Relaxed structures from a DFT study of W substituting for Si at the Σ11 (113)[1-10] symmetric tilt grain boundary in fluorite CoSi2

They can include metastable forms and reference structures, such as a clean host or a free molecule. Learned potentials proposed many of the starting structures, and made any amorphous part.

A bicrystal and its third vector (Co60Si119W), relaxed in r2SCAN:
180
Lattice="9.3966 6.233 0.0041 -5.638 6.233 0.0034 0.0011 0.0143 24.1893" pbc="T T T"
Si -1.75 3.024 0.034
Si 1.757 2.996 0.038
Si 3.636 9.228 0.041
Si 0.126 9.258 0.039
Si -3.772 4.72 1.103
Si 3.746 4.719 1.105
Si 0.014 4.783 1.13
Si 1.893 11.013 1.138
Si -1.888 6.441 1.387
Si 5.63 6.44 1.386
Si 0.01 0.151 1.486
Si 1.891 6.384 1.493
Co -1.871 4.108 2.027
Co 5.647 4.107 2.032
Co 1.872 4.044 2.054
Co 3.751 10.277 2.056
Si 1.882 1.766 2.294
Si -0.001 8.031 2.293
Si 3.763 7.998 2.295
Si 7.516 8.03 2.289
Si -0.01 3.487 3.285
Si 3.77 3.486 3.275
Si 1.869 9.72 3.295
Si 5.65 9.717 3.276
Co -0.003 1.21 3.481
Co -1.874 7.439 3.459
Co 1.877 7.443 3.488
Co 5.644 7.438 3.457
Si 1.876 5.19 4.05
Si 3.756 11.425 4.049
Si -1.88 5.198 4.051
Si 5.639 5.197 4.056
Si -3.752 6.874 4.728
Si 3.766 6.877 4.728
Si 7.513 6.888 4.749
Si -0.004 6.888 4.75
Co -3.759 4.623 5.245
Co -0.004 4.631 5.255
Co 3.759 4.624 5.251
Co 1.879 10.864 5.264
Si -0.009 2.326 5.551
Si -1.876 8.553 5.553
Si 1.873 8.558 5.56
Si 5.641 8.552 5.551
Si 1.878 4.05 6.43
Si -1.883 4.055 6.438
Si 5.638 4.056 6.442
Si 3.76 10.282 6.435
Co 1.877 1.741 6.728
Co 3.757 7.974 6.735
Co -0.003 7.992 6.772
Co 7.514 7.991 6.772
Si -3.772 5.732 7.239
Si 0.001 5.736 7.245
Si 3.748 5.733 7.245
Si 7.525 5.734 7.252
Si 0.004 1.187 7.952
Si -1.888 7.418 7.955
Si 1.882 7.424 7.961
Si 5.631 7.422 7.962
Co -1.889 5.183 8.497
Co 1.873 5.177 8.504
Co 5.638 5.184 8.505
Co 3.759 11.404 8.514
Si -1.886 2.896 8.738
Si 1.882 2.858 8.672
Si -0.004 9.127 8.744
Si 3.762 9.088 8.682
Si -3.682 4.597 9.697
Si -0.075 4.624 9.672
Si 3.829 4.602 9.673
Si 1.809 10.852 9.686
Co 0.035 2.34 9.996
Co -1.908 8.517 10.009
Co 5.609 8.522 10.02
Co 1.905 8.57 10.013
Si -0.019 0.061 10.483
Si 1.853 6.294 10.489
Si -1.876 6.148 10.595
Si 5.652 6.167 10.589
Co 1.88 4.019 10.765
Co 3.758 10.246 10.782
Si 1.881 1.559 10.968
Si 3.757 7.786 10.974
Si -0.002 7.946 10.965
Si 7.528 7.956 10.955
Co 0.057 5.645 12
Co 3.711 5.582 12.045
Co 7.603 5.662 12.009
Si 3.663 3.192 12.069
Si 0.115 3.255 12.126
Co -3.825 5.589 12.052
Si 2.003 9.497 12.137
Si 5.513 9.459 12.126
Si 1.861 1.435 13.231
Si 0.016 7.741 13.2
Si 3.754 7.693 13.245
Si 7.544 7.781 13.189
Si 5.704 6.064 13.435
Si -1.876 6.02 13.47
Si 1.832 6.116 13.555
Si 3.747 12.323 13.581
Co 0.011 2.198 14.148
Co -1.883 8.346 14.132
Co 1.888 8.436 14.148
Co 5.645 8.385 14.123
W 3.759 4.477 14.308
Si -3.756 4.454 14.384
Si -0.026 4.473 14.411
Si 1.904 10.707 14.412
Si -1.886 2.766 15.375
Si 1.884 2.775 15.378
Si 0.001 9.006 15.371
Si 3.778 8.995 15.385
Co 5.643 5.063 15.547
Co -1.896 5.042 15.566
Co 1.868 5.06 15.585
Co 3.777 11.277 15.588
Si 0.003 1.065 16.149
Si -1.879 7.276 16.163
Si 1.87 7.315 16.169
Si 5.655 7.309 16.165
Si -0.016 5.626 16.834
Si 3.76 5.619 16.831
Si 7.526 5.619 16.834
Si -3.753 5.608 16.858
Co 1.886 1.645 17.353
Co -0.011 7.895 17.355
Co 3.762 7.866 17.364
Co 7.53 7.873 17.36
Si -1.881 3.939 17.654
Si 1.868 3.946 17.67
Si 5.653 3.957 17.663
Si 3.771 10.168 17.662
Si 0.007 2.219 18.539
Si 5.645 8.445 18.549
Si 1.88 8.45 18.543
Si -1.883 8.449 18.553
Co -0.006 4.527 18.84
Co 1.891 10.758 18.844
Co -3.753 4.508 18.877
Co 3.763 4.517 18.854
Si -3.762 6.767 19.353
Si 0.012 6.772 19.351
Si 3.755 6.77 19.363
Si 7.531 6.767 19.355
Si -1.875 5.087 20.066
Si 1.875 5.082 20.06
Si 5.65 5.081 20.062
Si 3.762 11.315 20.066
Co 0.005 1.095 20.61
Co -1.875 7.323 20.612
Co 1.884 7.329 20.617
Co 5.645 7.314 20.611
Si -0.006 3.412 20.784
Si 3.769 3.382 20.842
Si 1.879 9.644 20.79
Si 5.649 9.605 20.852
Si 1.952 1.651 21.781
Si -0.075 7.907 21.802
Si 3.834 7.883 21.786
Si 7.446 7.904 21.801
Co 1.854 3.934 22.104
Co -1.851 3.986 22.118
Co 5.668 3.988 22.117
Co 3.734 10.165 22.108
Si 1.906 6.213 22.595
Si 3.787 12.446 22.594
Si -1.887 6.355 22.716
Si 5.632 6.354 22.715
Co 0.001 2.255 22.878
Co 1.88 8.487 22.883
Si -3.761 4.554 23.061
Si 3.757 4.552 23.063
Si 0.004 4.72 23.056
Si 1.883 10.953 23.063
Co -3.829 6.855 24.12
Co 3.688 6.854 24.114
Co 0.064 6.915 24.165
Co 7.58 6.913 24.165

A bicrystal and its third vector (Co30Si59W), relaxed in r2SCAN:
90
Lattice="7.5173 0 0.0006 1.8793 6.233 0.0074 0.0018 0.0283 24.2118" pbc="T T T"
Si 1.759 3.002 0.043
Si 5.765 3.031 0.04
Si 3.744 4.727 1.11
Si 7.53 4.789 1.139
Si 3.75 0.215 1.386
Si 7.527 0.159 1.491
Co 5.645 4.114 2.034
Co 1.87 4.052 2.058
Si 1.881 1.774 2.299
Si 5.635 1.805 2.294
Si 3.769 3.491 3.278
Si 7.506 3.494 3.293
Co 3.763 1.211 3.459
Co 7.513 1.217 3.486
Si 1.875 5.197 4.054
Si 5.638 5.202 4.06
Si 1.885 0.647 4.729
Si 5.633 0.66 4.752
Co 3.757 4.628 5.253
Co 7.515 4.636 5.263
Si 3.761 2.324 5.555
Si 7.51 2.33 5.56
Si 1.878 4.053 6.436
Si 5.637 4.058 6.444
Co 1.877 1.743 6.737
Co 5.636 1.761 6.775
Si 3.747 5.735 7.246
Si 7.523 5.737 7.252
Si 3.751 1.188 7.96
Si 7.52 1.193 7.963
Co 1.877 5.177 8.515
Co 5.634 5.184 8.505
Si 1.882 2.858 8.681
Si 5.636 2.898 8.745
Si 3.83 4.605 9.681
Si 7.445 4.627 9.683
Co 3.73 2.292 10.017
Co 7.552 2.342 10.015
Si 7.498 0.068 10.49
Si 5.646 6.169 10.585
Co 1.88 4.019 10.776
Si 1.882 1.565 10.996
Si 5.644 1.722 10.963
Co 3.703 5.581 12.049
Co 7.588 5.662 11.999
Si 3.664 3.203 12.082
Si 7.632 3.278 12.145
Si 5.669 1.536 13.2
Si 1.872 1.427 13.266
Si 5.704 6.051 13.44
Si 9.347 6.117 13.566
Co 3.771 2.128 14.14
Co 7.528 2.204 14.161
W 3.765 4.487 14.328
Si 7.523 4.467 14.453
Si 1.892 2.781 15.393
Si 5.643 2.785 15.389
Co 1.882 5.074 15.606
Co 5.637 5.07 15.58
Si 3.777 1.075 16.19
Si 7.511 1.098 16.188
Si 3.763 5.643 16.858
Si 7.52 5.651 16.865
Co 1.889 1.67 17.376
Co 5.641 1.688 17.381
Si 1.873 3.968 17.695
Si 5.655 3.979 17.691
Si 3.76 2.247 18.574
Si 7.528 2.249 18.57
Co 3.766 4.546 18.883
Co 7.523 4.557 18.876
Si 1.878 0.569 19.379
Si 5.653 0.568 19.376
Si 1.883 5.115 20.091
Si 5.646 5.119 20.093
Co 3.764 1.121 20.633
Co 7.525 1.127 20.64
Si 7.514 3.444 20.817
Si 3.769 3.412 20.871
Si 1.954 1.685 21.809
Si 5.566 1.707 21.821
Co 1.855 3.967 22.133
Co 5.665 4.022 22.146
Si 1.907 6.247 22.622
Si 3.752 0.155 22.738
Co 7.519 2.289 22.907
Si 3.756 4.588 23.091
Si 7.521 4.752 23.086
Co 1.81 0.657 24.139
Co 5.703 0.714 24.184
